Relaxed structures from a DFT study of interstitial O near the interface of amorphous Al2O3 on amorphous InGa3Zn2O8

They can include metastable forms and reference structures, such as a clean host or a free molecule. Learned potentials proposed many of the starting structures, and made any amorphous part.

A periodic cell (Al104Ga60In20O317Zn40, charge -2), relaxed in HSE06:
541
Lattice="11 11 0 -11 11 0 0 0 25.3497" pbc="T T T"
Al 0.395 0.824 0.027
Ga -2.708 3.849 0.123
O 7.914 9.211 0.259
O -3.199 9.394 0.255
O 0.258 9.934 0.302
Ga -2.697 14.883 0.265
O 0.307 20.885 0.28
In 2.487 3.879 0.375
In 2.501 14.934 0.41
Zn -3.798 11.256 0.526
Zn -7.464 11.693 0.639
O 5.59 7.14 0.68
O -5.439 7.256 0.711
Zn 3.508 11.723 0.686
Zn 8.224 11.891 0.896
Ga 5.52 16.266 0.928
Ga -1.395 20.084 0.874
Ga 3.392 7.3 0.985
Ga -1.456 9.136 0.954
Ga -5.493 16.219 0.957
Ga 3.454 18.364 0.976
O 3.649 5.436 1.123
O -2.075 16.468 1.085
O 3.667 16.497 1.139
O -2.064 5.353 1.236
In -0.077 6.198 1.224
O 1.484 7.734 1.195
O -5.21 14.187 1.208
O 5.72 14.23 1.18
In -0.032 17.198 1.199
O 1.525 18.696 1.159
O -2.093 2.771 1.601
O -2.03 13.852 1.641
Zn -0.13 2.917 1.693
O -7.716 10.14 1.745
O -7.97 13.319 1.671
O 2.915 13.339 1.689
Zn -0.081 13.91 1.668
O 3.257 10.153 1.759
O 0.331 12.025 1.756
O 0.456 1.063 1.874
Zn -9.54 9.614 1.876
Zn 1.422 9.683 1.897
O 6.562 11.485 2.051
O -2.009 10.506 2.21
O 9.125 10.509 2.186
O -4.759 11.358 2.212
O -1.147 7.791 2.34
O 0.72 15.518 2.347
O -1.103 18.767 2.311
O 0.683 4.515 2.376
Ga -4.978 13.102 2.632
Ga 6.062 13.128 2.571
O 3.919 7.811 2.735
Zn -2.689 17.411 2.725
O -5.023 5.544 2.772
Zn -2.716 6.448 2.757
O -7.082 7.848 2.769
O -5.035 16.509 2.786
O -3.77 8.022 3.099
O 7.255 7.986 3.093
Ga -0.711 11.395 3.142
Zn -2.414 3.781 3.192
Ga 10.393 11.355 3.217
Ga -5.4 7.311 3.324
Ga 5.612 7.299 3.289
In 7.322 10.018 3.31
Zn -2.332 14.657 3.317
Ga -8.195 13.018 3.437
Ga -7.138 9.902 3.456
Ga 3.836 9.905 3.456
In -3.705 10.03 3.461
Ga 2.818 13.038 3.465
O 0.379 9.845 3.612
O 0.441 20.795 3.617
O 4.658 13.541 3.833
O 0.95 6.761 3.944
O -6.36 13.556 3.875
Zn -6.248 15.585 3.914
Zn 4.767 15.585 3.876
O 0.963 17.744 3.939
Ga -0.307 8.092 3.969
O -3.743 13.433 3.971
O 7.265 13.511 3.954
Ga -0.295 19.069 3.955
Ga 1.248 4.847 4.091
Ga 1.257 15.845 4.08
O -8.119 11.372 4.158
O 2.864 11.384 4.161
O -2.324 5.278 4.312
Zn 2.806 7.164 4.299
O 5.449 9.793 4.298
O -1.008 12.83 4.312
O -2.324 16.249 4.297
Zn 2.813 18.154 4.313
O -0.96 1.786 4.355
O -5.572 9.773 4.398
O 1.774 2.985 4.567
O 1.749 13.978 4.579
O 3.099 5.242 4.69
O 3.107 16.218 4.666
O 8.567 10.665 4.927
O -8.021 8.927 5.043
O 2.991 8.944 5.011
O -2.416 10.674 4.999
O 5.164 7.244 5.131
Zn -9.367 10.332 5.146
Zn 1.603 10.339 5.127
O -5.855 7.228 5.159
Ga -2.706 12.513 5.244
Ga 8.302 12.523 5.181
Ga 5.495 13.476 5.533
O -0.984 8.031 5.647
Ga -5.522 13.47 5.569
O -5.109 15.279 5.63
O 5.89 15.288 5.609
O -0.986 19.023 5.629
O 0.518 4.702 5.836
O 0.515 15.709 5.825
Zn -0.31 2.917 5.879
Ga 4.674 8.881 5.924
Zn -0.309 13.925 5.875
Ga -6.368 8.86 5.972
O 6.651 12.191 6.125
In -3.199 4.98 6.203
O -4.364 12.186 6.169
In -3.21 15.997 6.205
Zn 4.789 5.903 6.412
Zn 4.796 16.862 6.416
O -2.26 2.871 6.499
In 2.442 3.872 6.514
O -2.251 13.866 6.515
In 2.437 14.873 6.51
Zn -0.262 6.345 6.591
Zn -0.265 17.346 6.583
In -1.902 9.568 6.725
In 9.086 9.58 6.67
O 0.582 10.299 6.71
O 4.055 13.465 6.717
O 0.567 21.309 6.7
O -6.955 13.456 6.75
O -6.457 10.442 7.003
O 4.565 10.453 6.956
O 7.072 9.176 7.216
O -3.92 9.174 7.256
Ga -4.693 10.824 7.409
Ga 6.331 10.841 7.376
O 0.963 2.483 7.457
O -1.828 5.733 7.474
O 1.316 7.072 7.492
O 0.955 13.49 7.457
O -1.828 16.73 7.468
O 1.296 18.081 7.497
O 3.623 5.105 7.738
O -4.706 6.009 7.667
O 3.602 16.104 7.737
O -4.703 17.027 7.655
O -6.788 8.047 7.795
O 4.227 8.054 7.754
Ga 0.853 8.763 7.798
Zn -9.509 11.607 7.776
Zn 1.48 11.616 7.773
Ga 0.827 19.772 7.79
O -2.152 11.261 8.113
O 8.823 11.258 8.082
Ga 4.438 12.932 8.424
O -0.889 8.853 8.489
Ga -6.563 12.925 8.457
In -2.967 13.226 8.499
In 8.04 13.229 8.48
O -0.918 19.878 8.478
Ga 3.871 9.786 8.62
Zn 2.868 6.714 8.711
Ga -7.144 9.78 8.671
O -4.882 12.172 8.729
O 6.117 12.181 8.7
Zn 2.849 17.706 8.706
In -4.838 7.82 8.793
In 6.168 7.835 8.777
O -8.974 9.532 8.907
O 2.055 9.516 8.917
O -7.852 11.733 8.884
O 3.152 11.734 8.851
Ga -5.571 15.846 8.938
Ga 5.441 15.833 8.955
O -3.884 3.993 9.08
O -3.891 15.002 9.058
Ga 0.37 2.745 9.223
Zn -2.226 5.129 9.242
Ga 0.366 13.748 9.228
Zn -2.234 16.139 9.24
O -1.348 3.223 9.539
O -1.353 14.226 9.547
O -5.524 9.704 9.638
O 5.475 9.716 9.611
O 4.468 14.301 9.641
O 0.248 0.872 9.69
O 0.266 11.876 9.699
O -6.525 14.31 9.653
Ga 9.583 10.939 9.782
Ga -1.404 10.959 9.816
O 1.596 3.96 9.864
Ga -1.511 7.919 9.936
O 1.593 14.955 9.876
Ga -1.513 18.924 9.93
O -6.14 6.292 9.982
O 4.853 6.309 9.973
O -3.23 7.324 9.985
O -3.231 18.324 9.975
O -0.951 6.242 10.382
Zn -9.075 11.046 10.364
Zn 1.96 11.05 10.357
O -0.948 17.247 10.369
O 2.091 6.911 10.64
Zn -4.696 11.244 10.575
Zn 6.29 11.259 10.561
O -2.776 12.03 10.588
O 8.221 12.02 10.566
O 2.088 17.905 10.639
Ga 3.076 3.354 10.839
Ga 3.075 14.342 10.841
O -1.217 9.485 11.003
O -1.215 20.484 11
In 0.713 5.4 11.208
In 0.705 16.404 11.218
O -8.013 9.785 11.325
O 2.991 9.794 11.349
O -8.557 12.744 11.501
O 2.446 12.735 11.515
In -1.833 2.592 11.695
In -1.835 13.613 11.703
Zn -3.151 6.304 11.751
Ga 4.448 6.368 11.781
Zn -3.163 17.327 11.755
Ga 4.45 17.348 11.783
Ga 2.205 8.275 11.905
Ga 2.202 19.27 11.903
O 3.581 4.662 12.049
O -0.022 3.553 12.08
O -2.81 4.443 12.143
O -5.663 12.014 12.078
O 5.337 12.008 12.087
O -0.034 14.572 12.09
O -2.822 15.46 12.147
O 3.585 15.646 12.054
O -4.913 6.899 12.427
O 6.081 6.923 12.431
Zn -7.297 11.13 12.519
Zn 3.711 11.113 12.561
O -0.684 1.049 12.825
Ga 1.091 1.522 12.803
O -0.686 12.054 12.821
Ga 1.098 12.498 12.819
Ga -1.137 9.1 12.859
Ga -1.139 20.112 12.865
O 3.501 7.467 12.993
O -2.488 7.837 12.971
O 0.633 8.325 12.991
O 3.507 18.459 12.981
O -2.497 18.853 12.971
O 0.634 19.326 12.992
O 0.683 5.649 13.3
O 0.674 16.657 13.313
Ga -4.793 12.846 13.427
Ga 6.215 12.829 13.442
O -8.987 11.05 13.502
O 2.008 11.034 13.54
Ga -4.243 8.225 13.561
Ga 6.753 8.241 13.587
O -2.951 13.1 13.619
O 8.058 13.095 13.619
O 6.017 14.641 13.7
O -4.997 14.65 13.701
Al -3.158 4.079 13.837
Zn 4.131 4.136 13.786
O -4.417 10.019 13.793
O 6.568 10.034 13.821
Al -3.174 15.096 13.839
Zn 4.148 15.112 13.786
Al 0.17 4.065 13.855
Al 0.162 15.07 13.866
O 1.406 2.799 14.022
O 1.38 13.785 14.033
Al 0.738 7.067 14.278
Al 0.726 18.078 14.293
O -1.276 10.017 14.447
O 9.72 10.016 14.46
O -1.452 4.039 14.594
Ga -1.541 11.936 14.581
Ga 9.465 11.935 14.597
O -1.467 15.034 14.603
O -3.485 5.596 14.8
Al -7.223 7.497 14.827
Al 3.775 7.51 14.848
O -3.501 16.605 14.806
O 4.219 5.706 15.027
O 4.232 16.7 15.017
O -5.194 7.599 15.113
O 5.784 7.607 15.122
O -7.533 9.305 15.076
O 3.442 9.305 15.126
Al -8.902 10.473 15.137
O -5.463 12.344 15.128
O 5.534 12.347 15.145
Al 2.075 10.464 15.185
O 2.12 6.824 15.281
O -0.636 7.278 15.319
Al -4.499 10.825 15.327
O 2.126 17.82 15.274
O -0.652 18.275 15.332
Al 6.5 10.83 15.367
O 3.331 3.439 15.52
O 3.337 14.431 15.517
Al -5.098 5.779 15.643
Al -2.188 6.476 15.721
Al -5.113 16.8 15.654
Al -2.211 17.49 15.732
Al 1.525 2.523 15.803
O 0.857 4.308 15.838
Al 1.517 13.524 15.811
O 0.868 15.306 15.84
Al 2.568 16.136 15.85
O -0.402 1.93 15.852
Al 2.557 5.143 15.862
Al -1.003 8.984 15.947
O -2.915 11.38 15.91
O 8.091 11.394 15.915
O -0.441 12.917 15.869
O 0.721 9.64 16.032
O -8.64 11.97 16.023
O 2.328 11.97 16.047
Al -1.01 19.986 15.975
O 0.769 20.627 15.966
O -2.679 8.199 16.091
O -2.719 19.197 16.083
Al -6.168 13.697 16.17
Al 4.833 13.691 16.194
Al -1.125 3.578 16.381
Al -1.176 14.555 16.381
O -5.189 9.776 16.536
O -5.147 15.128 16.49
O 5.87 15.119 16.5
O 5.797 9.78 16.561
Al -6.854 9.335 16.739
Al -4.332 8.194 16.758
Al 6.648 8.204 16.802
Al 4.136 9.342 16.797
O -2.808 2.891 16.939
O -1.929 5.195 16.936
O -1.972 16.18 16.937
O -6.91 7.624 17.003
O 4.099 7.624 17.025
O -2.862 13.874 16.97
O -4.243 6.359 17.187
O -4.271 17.359 17.213
Al -3.594 4.426 17.366
Al -3.637 15.434 17.379
Al -2.966 12.206 17.482
Al 8.037 12.235 17.488
O 2.636 5.302 17.607
O -8.025 10.195 17.59
O 2.933 10.203 17.613
O 2.649 16.301 17.596
O 1.649 2.588 17.746
O -6.585 12.947 17.663
O 4.368 12.952 17.681
O 1.618 13.583 17.748
Al 1.221 20.633 17.7
Al 1.202 9.612 17.768
Al -8.219 12.026 17.89
Al 2.757 12.032 17.916
O -0.764 20.119 17.907
O -0.725 9.115 18.102
Al 2.909 17.979 18.133
O -0.562 3.485 18.204
Al 2.94 6.964 18.168
O 1.482 7.95 18.238
O -0.598 14.478 18.176
O 1.464 18.987 18.231
O -4.374 11.595 18.345
O 6.626 11.68 18.331
Al 1.263 15.341 18.317
Al 1.282 4.336 18.362
O 9.509 11.836 18.385
Al 0.046 1.807 18.499
O -4.037 8.509 18.483
O 6.929 8.499 18.533
O -9.964 11.23 18.499
O 0.973 11.213 18.549
O -1.543 11.824 18.451
Al 0.011 12.807 18.499
O 0.201 16.743 18.505
O 0.216 5.726 18.648
Al -1.437 16.078 18.923
Al -1.437 5.051 19.012
Al -3.653 6.803 18.957
Al -0.157 7.438 18.98
Al -3.658 17.815 19.001
Al -0.15 18.431 18.956
O -3.379 4.766 19.092
O -1.908 6.854 19.12
O -3.41 15.786 19.103
O -1.903 17.877 19.082
Al 9.548 10.246 19.182
Al -5.764 12.537 19.215
Al 5.255 12.536 19.201
Al -1.436 10.272 19.334
Al -4.531 10.016 19.412
O -6.205 9.323 19.584
O 4.72 9.327 19.576
O -7.52 11.934 19.637
Al 6.462 9.922 19.651
O 3.408 11.943 19.667
O 3.582 6.754 19.773
O 3.491 17.805 19.767
O 1.977 4.224 20.074
O -4.986 6.398 20.059
O 1.929 15.255 20.055
O 0.57 1.848 20.227
O 6.072 6.424 20.194
O -2.931 10.148 20.215
O 8.135 10.245 20.153
O 0.555 12.899 20.202
O -4.909 13.843 20.171
O 6.04 13.881 20.175
Al -9.896 11.082 20.404
Al 1.108 11.16 20.442
O -0.288 20.988 20.429
Al 6.209 15.66 20.546
Al -5.999 7.818 20.592
Al 5.008 7.858 20.62
O -8.732 9.717 20.574
O 2.189 9.735 20.593
Al -7.09 10.482 20.645
O -5.268 11.402 20.61
O 5.697 11.436 20.603
Al -4.774 15.642 20.556
O -1.119 15.725 20.648
O 0.29 7.517 20.683
Al 3.876 10.489 20.66
O 0.359 18.354 20.658
O -1.143 4.687 20.75
Al 3.04 5.476 20.833
O -0.448 10.343 20.752
Al 3.019 16.478 20.798
Al 1.363 3.014 21.233
Al 1.404 13.992 21.216
O 6.444 8.871 21.318
O 4.435 4.514 21.388
O 4.439 15.615 21.371
Al 1.819 8.169 21.539
O -4.616 8.609 21.472
Al -4.312 12.686 21.546
Al 1.884 19.081 21.49
Al 0.143 5.847 21.57
Al 6.591 12.737 21.586
Al 0.184 16.737 21.557
O 1.916 6.278 21.916
O -7.284 8.157 21.858
O 3.717 8.206 21.882
Al -3.314 9.639 21.88
Al 7.937 9.789 21.903
O -2.639 13.348 21.945
O -3.738 4.922 22.028
O 8.253 13.373 22.037
O -3.717 15.831 22.042
O 1.932 17.168 21.985
Al -2.138 4.085 22.134
Al -2.029 15.185 22.092
O -10.043 11.256 22.219
O 1.093 11.453 22.236
O -8.296 13.347 22.23
O 2.766 13.463 22.245
Al -0.37 20.855 22.245
O 0.581 4.018 22.415
O 0.474 14.895 22.368
O -1.789 19.575 22.4
O -7.074 10.912 22.488
O 3.946 10.899 22.49
O 9.29 10.933 22.523
Al -0.282 10.244 22.576
Al -6.838 14.275 22.631
O -1.824 9.165 22.733
Al 4.171 14.446 22.667
O -1.01 6.185 22.818
O -3.918 11.135 22.76
O 6.942 11.202 22.841
O -5.331 13.384 22.845
O 5.622 13.521 22.847
O -1.067 16.776 22.898
Al -8.586 11.718 22.999
Al 2.56 11.839 23.038
O 0.927 19.726 22.955
O 0.891 8.874 23.051
Al -4.323 5.823 23.436
O -5.897 6.435 23.432
O 5.058 6.367 23.36
Al -4.393 16.706 23.429
Al -1.658 7.573 23.541
Al -6.714 7.93 23.472
Al 4.266 7.878 23.496
Al -5.586 10.844 23.468
Al 8.549 12.213 23.474
Al -1.689 18.287 23.542
Al 5.375 10.769 23.573
Al -2.257 12.72 23.573
O -1.649 3.925 23.919
O -0.932 11.573 23.895
O -1.699 14.542 23.944
O -3.337 7.194 24.002
Al 0.058 15.011 24.041
O -3.364 17.997 24.033
Al 0.097 4.089 24.071
O 5.477 9.078 24.108
O -5.538 9.175 24.079
O -6.924 14.44 24.392
O 4.055 14.553 24.423
O 2.935 8.014 24.642
O -8.035 8.072 24.625
O -8.931 11.6 24.688
O 2.105 11.58 24.683
Al 5.681 13.565 24.741
Al 1.123 19.394 24.726
Al 1.094 8.416 24.792
O 7.47 13.139 24.767
Al -5.257 13.61 24.752
O -4.35 15.527 24.807
O -4.306 4.74 24.865
O -5.788 11.826 24.941
O 5.019 11.889 24.878
O 9.699 11.918 24.86
O -3.453 12.941 24.873
O -0.627 18.668 24.931
O 0.983 5.278 25.009
O -0.715 7.777 25.036
Al -4.38 8.218 25.031
O 0.958 16.177 24.984
O 0.647 2.746 25.148
Al 6.684 8.145 25.054
O 0.554 13.653 25.093
Al 0.426 11.792 25.24
